Relaxed structures: Im-3m W(100) on Fm-3m HfC(100)

1 cell of W(100) on 1 of HfC(100), with [010] along [011]; the film is strained by +3.7% and +3.7% in the plane and −2.6% along its normal. The learned potential PET-MAD placed the film on the substrate, for up to three pairs of terminations. DFT then relaxed up to 6 Å on each side of the interface, with the rest of the substrate held and the rest of the film rigid, and the same atoms of each slab alone.

The interface (C5Hf5W8), relaxed in r2SCAN+rVV10:
18
Lattice="3.2753 0 0 0 3.2753 0 0 0 35.84" pbc="T T F"
C 1.636 1.635 7.035
Hf 3.275 0 7.115
C 3.273 3.273 9.319
Hf 1.638 1.639 9.374
Hf 0 0 11.651
C 1.638 1.638 11.651
C 0.001 0 13.968
Hf 1.639 1.638 13.959
Hf 0.002 0.001 16.24
C 1.639 1.638 16.261
W 1.64 1.639 18.332
W 0.003 0.001 19.693
W 1.641 1.639 21.305
W 0.004 0.001 22.8
W 1.641 1.639 24.376
W 0.004 0.003 25.868
W 1.644 1.641 27.502
W 0.01 0.003 28.796

The strained slab of Im-3m W(100) alone (W8), relaxed in r2SCAN+rVV10:
8
Lattice="3.2753 0 0 0 3.2753 0 0 0 24" pbc="T T F"
W 1.652 1.643 6.813
W 0.014 0.006 8.121
W 1.651 1.643 9.708
W 0.013 0.006 11.219
W 1.65 1.643 12.786
W 0.013 0.007 14.278
W 1.653 1.645 15.912
W 0.019 0.007 17.206
